Relaxed structures: P21/c MoO2(010) on P42/mnm TiO2(101)

2 cells of MoO2(010) on 2 of TiO2(101), with [001] along [10-1]; the film is strained by −3.0% and −4.2% in the plane and +4.1% along its normal. The learned potential PET-MAD placed the film on the substrate, for up to three pairs of terminations. DFT then relaxed up to 6 Å on each side of the interface, with the rest of the substrate held and the rest of the film rigid, and the same atoms of each slab alone.

The interface (20 Mo, 104 O and 32 Ti atoms), relaxed in r2SCAN+rVV10:
156
Lattice="0 5.4581 0 -9.175 0 0 0 0 46.08" pbc="T T F"
O -8.214 1.795 6.972
O -3.626 1.795 6.972
O -7.845 4.523 6.973
O -3.257 4.523 6.973
Ti -8.947 0.342 7.777
Ti -4.359 0.342 7.777
Ti -7.109 3.07 7.777
Ti -2.522 3.07 7.777
O -5.978 1.435 8.416
O -1.391 1.435 8.416
O -5.492 4.165 8.418
O -0.904 4.165 8.418
O -8.252 0.213 9.449
O -3.664 0.213 9.449
O -7.805 2.943 9.449
O -3.218 2.943 9.449
Ti -6.774 1.361 10.129
Ti -2.187 1.361 10.129
Ti -4.694 4.089 10.127
Ti -0.107 4.089 10.127
O -5.501 2.569 10.918
O -0.913 2.569 10.918
O -5.969 5.298 10.918
O -1.381 5.298 10.918
O -7.771 1.347 11.887
O -3.183 1.347 11.887
O -8.284 4.076 11.888
O -3.697 4.076 11.888
Ti -4.588 2.554 12.655
Ti 0 2.554 12.655
Ti -6.881 5.283 12.655
Ti -2.294 5.283 12.655
O -5.485 0.998 13.411
O -0.898 0.998 13.411
O -5.983 3.727 13.411
O -1.396 3.727 13.411
O -8.277 2.507 14.384
O -3.689 2.507 14.384
O -7.779 5.237 14.384
O -3.192 5.237 14.384
Ti -4.588 0.952 15.141
Ti 0 0.952 15.141
Ti -6.881 3.681 15.141
Ti -2.294 3.681 15.141
O -5.983 2.125 15.897
O -1.396 2.125 15.897
O -5.485 4.854 15.897
O -0.898 4.854 15.897
O -8.277 0.905 16.87
O -3.689 0.905 16.87
O -7.779 3.634 16.87
O -3.192 3.634 16.87
Ti -6.881 2.078 17.626
Ti -2.294 2.078 17.626
Ti -4.588 4.807 17.626
Ti 0 4.807 17.626
O -5.983 0.522 18.383
O -1.396 0.522 18.383
O -5.485 3.251 18.383
O -0.898 3.251 18.383
O -7.779 2.032 19.356
O -3.192 2.032 19.356
O -8.277 4.761 19.356
O -3.689 4.761 19.356
Ti -6.881 0.476 20.112
Ti -2.294 0.476 20.112
Ti -4.588 3.205 20.112
Ti 0 3.205 20.112
O -5.496 1.677 20.876
O -0.932 1.679 20.89
O -5.953 4.402 20.877
O -1.383 4.4 20.884
O -7.817 0.409 21.806
O -3.222 0.412 21.831
O -8.252 3.141 21.816
O -3.642 3.143 21.825
Ti -9.167 1.635 22.559
Ti -6.797 4.346 22.58
Ti -2.326 4.329 22.61
Ti -4.527 1.619 22.653
O -5.587 0.152 23.401
O -0.984 0.151 23.376
O -5.896 2.867 23.388
O -1.306 2.89 23.481
O -8.184 1.451 24.229
O -7.845 4.194 24.219
O -3.618 1.524 24.312
O -3.301 4.25 24.277
Ti -9.066 5.308 24.902
Ti -4.574 0.043 25.13
Ti -6.891 2.541 25.066
Ti -2.187 2.924 25.212
O -1.135 4.323 25.99
O -5.721 1.498 26.052
O -5.804 4.127 26.113
O -1.239 1.494 26.256
O -8.123 2.816 26.425
O -8.101 0.085 26.601
O -3.585 5.457 26.605
O -3.405 2.825 26.668
Mo -2.675 1.227 27.648
Mo -5.153 2.82 27.618
Mo -7.264 3.976 27.574
Mo -0.582 0.111 27.689
O -4.47 1.274 28.703
O -6.714 2.474 28.747
O -9.046 3.981 28.667
O -2.132 5.178 28.812
O -6.761 5.21 29.022
O -9.046 1.23 29.136
O -2.172 2.449 29.079
O -4.458 3.954 29.124
Mo -5.164 0.14 30.124
Mo -0.57 2.876 30.141
Mo -7.284 1.266 30.178
Mo -2.713 3.979 30.201
O -3.407 0.185 31.166
O -7.982 2.921 31.156
O -5.684 1.689 31.257
O -1.097 4.417 31.265
O -1.087 1.699 31.624
O -5.678 4.42 31.613
O -7.983 0.195 31.719
O -3.395 2.921 31.737
Mo -0.575 0.123 32.715
Mo -2.712 1.249 32.656
Mo -5.162 2.852 32.715
Mo -7.3 3.978 32.656
O -4.476 1.184 33.685
O -9.064 3.913 33.685
O -6.785 2.418 33.767
O -2.197 5.147 33.767
O -2.199 2.4 34.171
O -6.786 5.129 34.171
O -9.074 1.174 34.275
O -4.487 3.903 34.275
Mo -5.157 0.128 35.158
Mo -7.287 1.276 35.218
Mo -0.57 2.857 35.158
Mo -2.699 4.005 35.218
O -3.377 0.225 36.239
O -7.965 2.954 36.239
O -5.663 1.722 36.294
O -1.075 4.452 36.294
O -1.037 1.787 36.829
O -5.625 4.516 36.829
O -7.921 0.303 36.877
O -3.334 3.032 36.877
Mo -2.756 1.287 37.643
Mo -7.343 4.016 37.643
Mo -0.556 0.072 37.708
Mo -5.144 2.801 37.708
O -4.197 1.614 38.862
O -8.785 4.343 38.862
O -1.77 0.535 39.088
O -6.357 3.264 39.088

The strained slab of P21/c MoO2(010) alone (20 Mo and 40 O atoms), relaxed in r2SCAN+rVV10:
60
Lattice="0 5.4581 0 -9.175 0 0 0 0 25.92" pbc="T T F"
O -1.458 0.951 6.698
O -3.767 2.366 6.708
O -6.045 3.68 6.698
O -8.357 5.091 6.706
Mo -2.833 1.292 7.994
Mo -7.421 4.02 7.994
Mo -0.503 0.002 8.056
Mo -5.09 2.733 8.057
O -4.659 0.9 8.632
O -0.072 3.628 8.633
O -6.878 2.239 8.707
O -2.29 4.967 8.707
O -2.286 2.296 9.432
O -6.873 5.026 9.432
O -9.096 1.079 9.478
O -4.508 3.808 9.479
Mo -5.202 0.089 10.435
Mo -0.615 2.817 10.435
Mo -7.293 1.242 10.478
Mo -2.705 3.972 10.479
O -3.381 0.216 11.336
O -7.968 2.945 11.336
O -5.651 1.735 11.438
O -1.063 4.464 11.438
O -1.072 1.725 11.926
O -5.66 4.454 11.925
O -7.963 0.212 11.996
O -3.375 2.942 11.996
Mo -2.709 1.244 12.925
Mo -7.297 3.973 12.925
Mo -0.572 0.117 12.985
Mo -5.159 2.846 12.985
O -4.473 1.178 13.955
O -6.781 2.412 14.037
O -9.061 3.907 13.955
O -2.194 5.141 14.037
O -2.196 2.395 14.441
O -6.783 5.124 14.441
O -9.071 1.169 14.545
O -4.483 3.898 14.545
Mo -5.154 0.123 15.428
Mo -0.566 2.852 15.428
Mo -7.283 1.27 15.488
Mo -2.696 3.999 15.488
O -3.374 0.22 16.509
O -7.962 2.949 16.509
O -5.66 1.717 16.564
O -1.072 4.446 16.564
O -7.918 0.298 17.147
O -1.034 1.781 17.099
O -3.331 3.027 17.147
O -5.622 4.511 17.099
Mo -2.753 1.282 17.913
Mo -7.34 4.011 17.913
Mo -0.553 0.067 17.978
Mo -5.141 2.796 17.978
O -4.194 1.609 19.133
O -8.781 4.338 19.133
O -1.767 0.53 19.358
O -6.354 3.259 19.358
